Relaxed point defects in Li3Ga7N8 (Pmc21)

Each is one defect in a periodic cell, named by the atoms that it adds and removes. Nearby atoms may have rearranged, and its site needn't be the most stable one. Unless it was free, the lattice is the bulk crystal's, which may come from another functional.

Ga in place of one Li atom (Ga57Li23N64, charge +2), loosely relaxed in r2SCAN:
144
Lattice="6.4044 -5.593 0 -6.4044 -5.593 0 0 0 -21.8648" pbc="T T T"
Ga -1.624 -8.321 -21.625
Ga 1.622 -8.322 -21.63
Ga -1.598 -2.768 -21.613
Ga 1.597 -2.768 -21.61
Ga -0.001 -0.04 -21.46
Li 1.565 -6.296 -20.05
Li -4.55 -6.464 -19.957
Li 4.538 -6.464 -19.964
Li -1.569 -6.295 -20.05
Li -0.002 -3.92 -19.954
Li -3.2 -3.899 -19.948
Li 3.198 -3.899 -19.947
Li -0.001 -9.261 -19.836
N 0 -11.181 -19.054
N -1.592 -8.403 -18.974
N 1.592 -8.403 -18.97
N -1.621 -2.806 -19.013
N 1.619 -2.805 -19.014
N -3.181 -5.593 -18.839
N -0.001 -5.575 -18.84
N 3.179 -5.593 -18.839
Ga -3.167 -7.472 -18.157
Ga 3.166 -7.472 -18.156
Ga -0.002 -1.874 -18.249
Ga 0 -7.426 -18.148
Ga -4.79 -4.664 -18.133
Ga -1.599 -4.657 -18.089
Ga 1.597 -4.656 -18.089
Ga 4.79 -4.666 -18.134
N -0.001 -1.855 -16.303
N -3.198 -7.467 -16.239
N -0.001 -7.456 -16.229
N 3.197 -7.466 -16.238
N -4.815 -4.66 -16.228
N 4.814 -4.66 -16.228
N -1.6 -4.645 -16.19
N 1.599 -4.645 -16.191
Ga -1.598 -8.395 -15.556
Ga 1.597 -8.395 -15.556
Ga -3.204 -5.601 -15.561
Ga 3.203 -5.6 -15.562
Ga -1.596 -2.786 -15.567
Ga 1.594 -2.786 -15.567
Ga 0 -0.013 -15.563
Ga -0.001 -5.595 -15.538
N -1.603 -8.399 -13.629
N 1.602 -8.399 -13.629
N -3.204 -5.602 -13.637
N -0.001 -5.608 -13.619
N 3.204 -5.601 -13.637
N -1.597 -2.794 -13.637
N 1.595 -2.794 -13.637
N -0.001 -0.016 -13.64
Ga -0.001 -7.453 -12.99
Ga -3.204 -7.445 -12.997
Ga 3.203 -7.445 -12.997
Ga -0.001 -1.853 -12.985
Ga -4.806 -4.682 -12.927
Ga -1.602 -4.674 -12.932
Ga 1.601 -4.674 -12.932
Ga 4.805 -4.682 -12.927
N -3.202 -7.479 -11.018
N -0.001 -7.481 -11.012
N 3.201 -7.479 -11.017
N -4.804 -4.665 -11.026
N -1.603 -4.66 -11.029
N 1.601 -4.66 -11.029
N 4.803 -4.665 -11.026
N -0.001 -1.885 -11.009
Li -0.001 -11.179 -10.92
Li -3.202 -5.587 -10.93
Li -0.001 -5.587 -10.941
Li 3.201 -5.587 -10.929
Ga -1.602 -8.458 -10.78
Ga 1.601 -8.457 -10.779
Ga -1.602 -2.862 -10.777
Ga 1.601 -2.862 -10.778
Li -4.802 -4.841 -9.108
Li -1.598 -4.843 -9.111
Li 1.596 -4.843 -9.111
Li 4.8 -4.84 -9.108
Li -3.203 -7.325 -9.019
Li -0.001 -7.324 -9.017
Li 3.201 -7.325 -9.018
Li -0.001 -1.734 -9.014
N -1.604 -8.364 -7.959
N 1.601 -8.364 -7.959
N -1.603 -2.772 -7.959
N 1.6 -2.771 -7.959
N -3.203 -5.596 -7.874
N -0.001 -5.595 -7.871
N 3.201 -5.596 -7.874
N -0.001 -0.003 -7.873
Ga -0.001 -9.316 -7.236
Ga -4.803 -6.519 -7.151
Ga 4.801 -6.519 -7.151
Ga -3.202 -3.725 -7.229
Ga -0.001 -3.722 -7.228
Ga 3.2 -3.725 -7.229
Ga -1.603 -6.519 -7.149
Ga 1.601 -6.519 -7.149
N -0.001 -9.317 -5.26
N -3.201 -3.727 -5.252
N 0 -3.723 -5.252
N 3.199 -3.727 -5.252
N -4.801 -6.527 -5.207
N -1.602 -6.528 -5.207
N 1.6 -6.527 -5.206
N 4.8 -6.528 -5.207
Ga -0.001 -11.173 -4.634
Ga -1.603 -8.39 -4.63
Ga 1.6 -8.39 -4.63
Ga -3.2 -5.581 -4.608
Ga -0.001 -5.58 -4.609
Ga 3.198 -5.581 -4.608
Ga -1.602 -2.796 -4.624
Ga 1.601 -2.796 -4.624
N -0.001 -11.177 -2.652
N -1.598 -8.393 -2.658
N 1.597 -8.392 -2.658
N -3.204 -5.583 -2.632
N -0.001 -5.573 -2.645
N 3.203 -5.583 -2.631
N -1.604 -2.785 -2.647
N 1.603 -2.785 -2.647
Ga -0.001 -9.326 -2.094
Ga -3.204 -3.727 -2.058
Ga 0 -3.726 -2.054
Ga 3.203 -3.726 -2.057
Ga -4.807 -6.517 -2.042
Ga -1.592 -6.527 -2.001
Ga 1.59 -6.526 -2.002
Ga 4.806 -6.518 -2.042
N -1.6 -6.542 -0.08
N 1.599 -6.542 -0.081
Li -3.185 -5.586 -0.083
Li -0.001 -5.599 -0.07
Li 3.182 -5.585 -0.084
N -3.198 -3.697 -0.058
N 0 -3.691 -0.057
N 3.197 -3.696 -0.057
N -0.001 -9.369 -0.019
N -4.834 -6.508 -0.044
N 4.832 -6.508 -0.045
